Relaxed structures: P-3m1 MgO2H2(0001) on P63mc ZnO(0001)B

4 cells of MgO2H2(0001) on 4 of ZnO(0001)B, with [2-1-10] along [11-20]; the film is strained by +3.6% and +3.6% in the plane and −1.1% along its normal. The learned potential PET-MAD placed the film on the substrate, for up to three pairs of terminations. DFT then relaxed up to 6 Å on each side of the interface, with the rest of the substrate held and the rest of the film rigid, and the same atoms of each slab alone.

The interface (32 H, 16 Mg, 68 O and 36 Zn atoms), relaxed in r2SCAN+rVV10:
152
Lattice="6.4641 0 0 3.232 5.5981 0 0 0 53.76" pbc="T T F"
Zn 3.262 1.895 6.7
Zn 6.437 1.898 6.705
Zn 4.85 4.635 6.705
O 1.617 0.942 6.96
O 4.85 0.963 6.973
O 3.241 3.739 6.972
O 6.46 3.741 6.976
Zn 4.848 0.887 8.907
Zn 3.189 3.76 8.911
Zn 6.507 3.761 8.913
Zn 1.617 0.937 9.044
O 3.239 1.874 9.586
O 6.459 1.873 9.587
O 4.848 4.663 9.587
O 8.081 4.67 9.625
Zn 3.232 1.866 11.561
Zn 6.464 1.866 11.561
Zn 4.848 4.665 11.561
Zn 8.08 4.665 11.561
O 1.616 0.933 12.187
O 4.848 0.933 12.187
O 3.232 3.732 12.187
O 6.464 3.732 12.187
Zn 1.616 0.933 14.162
Zn 4.848 0.933 14.162
Zn 3.232 3.732 14.162
Zn 6.464 3.732 14.162
O 3.232 1.866 14.788
O 6.464 1.866 14.788
O 4.848 4.665 14.788
O 8.08 4.665 14.788
Zn 3.232 1.866 16.763
Zn 6.464 1.866 16.763
Zn 4.848 4.665 16.763
Zn 8.08 4.665 16.763
O 1.616 0.933 17.389
O 4.848 0.933 17.389
O 3.232 3.732 17.389
O 6.464 3.732 17.389
Zn 1.616 0.933 19.364
Zn 4.848 0.933 19.364
Zn 3.232 3.732 19.364
Zn 6.464 3.732 19.364
O 3.232 1.866 19.99
O 6.464 1.866 19.99
O 4.848 4.665 19.99
O 8.08 4.665 19.99
Zn 3.232 1.866 21.965
Zn 6.464 1.866 21.965
Zn 4.848 4.665 21.965
Zn 8.08 4.665 21.965
O 1.616 0.933 22.591
O 4.848 0.933 22.591
O 3.232 3.732 22.591
O 6.464 3.732 22.591
Zn 6.51 3.703 24.533
Zn 1.619 0.948 24.555
Zn 4.826 0.944 24.564
Zn 3.219 3.72 24.555
O 4.869 4.651 25.084
O 6.457 1.853 25.195
O 8.086 4.675 25.196
O 3.216 1.873 25.274
Zn 5.039 4.551 26.984
Zn 6.441 1.87 27.17
Zn 8.063 4.678 27.17
Zn 3.219 1.871 27.256
O 1.569 0.809 27.798
O 6.534 3.689 27.798
O 3.313 3.831 27.798
O 4.836 0.937 27.87
Zn 3.733 5.307 29.088
H 5.127 0.772 29.398
H 2.406 0.748 29.487
H 3.786 3.142 29.487
H 6.944 3.456 29.485
O 5.575 0.515 30.293
O 2.234 0.552 30.429
O 3.873 3.392 30.428
O 7.093 3.371 30.46
Mg 7.095 1.56 31.422
Mg 5.522 4.278 31.428
Mg 8.662 4.275 31.423
Mg 3.843 1.516 31.502
O 3.856 5.24 32.399
O 2.24 2.441 32.486
O 5.464 2.415 32.467
O 7.107 5.26 32.468
H 2.233 2.445 33.449
H 5.468 2.392 33.429
H 3.859 5.239 33.361
H 7.13 5.269 33.43
H 2.245 0.565 34.024
H 5.505 0.557 34.025
H 3.867 3.376 34.024
H 7.084 3.377 34.025
O 2.25 0.57 34.987
O 5.482 0.57 34.987
O 3.866 3.369 34.987
O 7.098 3.369 34.987
Mg 3.866 1.503 35.998
Mg 7.098 1.503 35.998
Mg 5.482 4.302 35.998
Mg 8.714 4.302 35.998
O 2.25 2.436 37.01
O 5.482 2.436 37.01
O 3.866 5.235 37.01
O 7.098 5.235 37.01
H 2.249 2.436 37.976
H 5.481 2.436 37.976
H 3.865 5.235 37.976
H 7.098 5.235 37.976
H 2.249 0.569 38.542
H 5.481 0.569 38.542
H 3.865 3.368 38.542
H 7.097 3.368 38.542
O 2.25 0.57 39.509
O 5.482 0.57 39.509
O 3.866 3.369 39.509
O 7.098 3.369 39.509
Mg 3.866 1.503 40.52
Mg 7.098 1.503 40.52
Mg 5.482 4.302 40.52
Mg 8.714 4.302 40.52
O 2.25 2.436 41.532
O 5.482 2.436 41.532
O 3.866 5.235 41.532
O 7.098 5.235 41.532
H 2.249 2.436 42.498
H 5.481 2.436 42.498
H 3.865 5.235 42.498
H 7.098 5.235 42.498
H 2.253 0.566 43.124
H 5.485 0.566 43.124
H 3.869 3.365 43.124
H 7.101 3.365 43.124
O 2.258 0.565 44.084
O 5.49 0.565 44.084
O 3.874 3.364 44.084
O 7.106 3.364 44.084
Mg 3.871 1.499 45.104
Mg 7.103 1.499 45.104
Mg 5.487 4.298 45.104
Mg 8.719 4.298 45.104
O 2.256 2.432 46.099
O 5.488 2.432 46.099
O 3.872 5.231 46.099
O 7.104 5.231 46.099
H 2.259 2.426 47.055
H 5.491 2.426 47.055
H 3.875 5.226 47.055
H 7.107 5.226 47.055

The strained slab of P-3m1 MgO2H2(0001) alone (32 H, 16 Mg and 32 O atoms), relaxed in r2SCAN+rVV10:
80
Lattice="6.4641 0 0 3.232 5.5981 0 0 0 30.72" pbc="T T F"
H 2.256 0.57 6.565
H 5.488 0.57 6.565
H 3.872 3.369 6.565
H 7.104 3.369 6.565
O 2.255 0.572 7.523
O 5.487 0.572 7.523
O 3.872 3.371 7.523
O 7.104 3.371 7.523
Mg 3.871 1.505 8.528
Mg 7.103 1.505 8.528
Mg 5.487 4.304 8.528
Mg 8.719 4.304 8.528
O 2.255 2.438 9.544
O 5.487 2.438 9.544
O 3.871 5.237 9.545
O 7.104 5.237 9.544
H 2.256 2.437 10.507
H 5.488 2.437 10.507
H 3.872 5.236 10.507
H 7.104 5.236 10.507
H 2.257 0.569 11.125
H 5.489 0.569 11.125
H 3.873 3.368 11.125
H 7.105 3.368 11.125
O 2.258 0.569 12.088
O 5.49 0.569 12.088
O 3.874 3.368 12.088
O 7.106 3.368 12.088
Mg 3.874 1.502 13.099
Mg 7.106 1.502 13.099
Mg 5.49 4.301 13.099
Mg 8.722 4.301 13.099
O 2.258 2.435 14.111
O 5.49 2.435 14.111
O 3.874 5.234 14.111
O 7.106 5.234 14.111
H 2.257 2.435 15.077
H 5.489 2.435 15.077
H 3.873 5.234 15.077
H 7.105 5.234 15.077
H 2.257 0.568 15.643
H 5.489 0.568 15.643
H 3.873 3.367 15.643
H 7.105 3.367 15.643
O 2.258 0.569 16.609
O 5.49 0.569 16.609
O 3.874 3.368 16.609
O 7.106 3.368 16.609
Mg 3.874 1.502 17.621
Mg 7.106 1.502 17.621
Mg 5.49 4.301 17.621
Mg 8.722 4.301 17.621
O 2.258 2.435 18.632
O 5.49 2.435 18.632
O 3.874 5.234 18.632
O 7.106 5.234 18.632
H 2.257 2.435 19.598
H 5.489 2.435 19.598
H 3.873 5.234 19.598
H 7.105 5.234 19.598
H 2.261 0.565 20.225
H 5.493 0.565 20.225
H 3.877 3.364 20.225
H 7.109 3.364 20.225
O 2.266 0.564 21.185
O 5.498 0.564 21.185
O 3.882 3.363 21.185
O 7.114 3.363 21.185
Mg 3.879 1.498 22.205
Mg 7.111 1.498 22.205
Mg 5.495 4.297 22.205
Mg 8.727 4.297 22.205
O 2.264 2.431 23.199
O 5.496 2.431 23.199
O 3.88 5.23 23.199
O 7.112 5.23 23.199
H 2.266 2.425 24.156
H 5.498 2.425 24.156
H 3.882 5.224 24.156
H 7.114 5.224 24.156

The interface (32 H, 16 Mg, 68 O and 36 Zn atoms), relaxed in r2SCAN+rVV10:
152
Lattice="6.4641 0 0 3.232 5.5981 0 0 0 56" pbc="T T F"
O 6.467 0.006 7.021
Zn 1.461 0.849 8.048
Zn 5.008 0.847 8.046
Zn 3.236 3.92 8.044
O 3.234 1.876 8.479
Zn 6.466 3.741 8.683
O 6.465 1.903 8.94
O 4.874 4.66 8.944
O 8.056 4.659 8.942
Zn 3.234 1.869 10.559
Zn 6.466 1.839 10.889
Zn 4.822 4.685 10.893
Zn 8.108 4.684 10.891
O 1.668 0.968 11.425
O 4.8 0.967 11.424
O 3.234 3.676 11.424
O 6.465 3.735 11.46
Zn 1.616 0.933 13.404
Zn 4.848 0.933 13.404
Zn 3.232 3.732 13.404
Zn 6.464 3.732 13.404
O 3.232 1.866 14.029
O 6.464 1.866 14.029
O 4.848 4.665 14.029
O 8.08 4.665 14.029
Zn 3.232 1.866 16.005
Zn 6.464 1.866 16.005
Zn 4.848 4.665 16.005
Zn 8.08 4.665 16.005
O 1.616 0.933 16.63
O 4.848 0.933 16.63
O 3.232 3.732 16.63
O 6.464 3.732 16.63
Zn 1.616 0.933 18.606
Zn 4.848 0.933 18.606
Zn 3.232 3.732 18.606
Zn 6.464 3.732 18.606
O 3.232 1.866 19.231
O 6.464 1.866 19.231
O 4.848 4.665 19.231
O 8.08 4.665 19.231
Zn 3.232 1.866 21.207
Zn 6.464 1.866 21.207
Zn 4.848 4.665 21.207
Zn 8.08 4.665 21.207
O 1.616 0.933 21.832
O 4.848 0.933 21.832
O 3.232 3.732 21.832
O 6.464 3.732 21.832
Zn 1.616 0.933 23.808
Zn 4.848 0.933 23.808
Zn 3.232 3.732 23.808
Zn 6.464 3.732 23.808
O 3.232 1.866 24.433
O 6.464 1.866 24.433
O 4.848 4.665 24.433
O 8.08 4.665 24.433
Zn 3.223 1.857 26.403
Zn 6.481 1.857 26.4
Zn 4.851 4.678 26.403
Zn 8.088 4.661 26.397
O 1.619 0.932 26.987
O 4.852 0.916 27.044
O 6.481 3.738 27.044
O 3.226 3.736 27.057
Zn 1.614 0.935 29.018
Zn 4.858 1.159 28.989
Zn 3.452 3.605 29.006
Zn 6.272 3.613 28.989
O 3.211 1.835 29.533
O 6.495 1.85 29.537
O 4.863 4.7 29.533
H 2.746 2.131 31.4
H 5.996 2.152 31.419
H 4.388 4.977 31.4
H 7.211 5.191 31.372
O 2.61 2.24 32.347
O 4.232 5.051 32.348
O 7.43 5.063 32.297
O 5.831 2.253 32.362
Mg 0.998 1.313 33.339
Mg 2.621 4.107 33.293
Mg 4.227 1.327 33.36
Mg 5.832 4.106 33.359
O 5.836 0.361 34.347
O 7.474 3.197 34.346
O 2.615 0.379 34.383
O 4.229 3.179 34.379
H 5.831 0.333 35.309
H 2.61 0.381 35.345
H 4.218 3.185 35.341
H 7.495 3.216 35.308
H 2.616 2.242 35.928
H 5.856 2.241 35.928
H 4.234 5.045 35.928
H 7.448 5.054 35.928
O 2.615 2.246 36.89
O 5.847 2.246 36.89
O 4.231 5.045 36.89
O 7.463 5.045 36.89
Mg 0.999 1.313 37.902
Mg 4.231 1.313 37.902
Mg 2.615 4.112 37.902
Mg 5.847 4.112 37.902
O 2.615 0.38 38.913
O 5.847 0.38 38.913
O 4.231 3.179 38.913
O 7.463 3.179 38.913
H 2.614 0.38 39.88
H 5.846 0.38 39.88
H 4.23 3.179 39.88
H 7.462 3.179 39.88
H 2.614 2.247 40.446
H 5.846 2.247 40.446
H 4.23 5.046 40.446
H 7.462 5.046 40.446
O 2.615 2.246 41.412
O 5.847 2.246 41.412
O 4.231 5.045 41.412
O 7.463 5.045 41.412
Mg 0.999 1.313 42.423
Mg 4.231 1.313 42.423
Mg 2.615 4.112 42.423
Mg 5.847 4.112 42.423
O 2.615 0.38 43.435
O 5.847 0.38 43.435
O 4.231 3.179 43.435
O 7.463 3.179 43.435
H 2.614 0.38 44.401
H 5.846 0.38 44.401
H 4.23 3.179 44.401
H 7.462 3.179 44.401
H 2.618 2.25 45.027
H 5.85 2.25 45.027
H 4.234 5.049 45.027
H 7.466 5.049 45.027
O 2.623 2.251 45.987
O 5.855 2.251 45.987
O 4.239 5.05 45.987
O 7.471 5.05 45.987
Mg 1.004 1.317 47.007
Mg 4.236 1.317 47.007
Mg 2.62 4.116 47.007
Mg 5.852 4.116 47.007
O 2.621 0.384 48.002
O 5.853 0.384 48.002
O 4.237 3.183 48.002
O 7.469 3.183 48.002
H 2.623 0.389 48.959
H 5.855 0.389 48.959
H 4.239 3.188 48.959
H 7.471 3.188 48.959
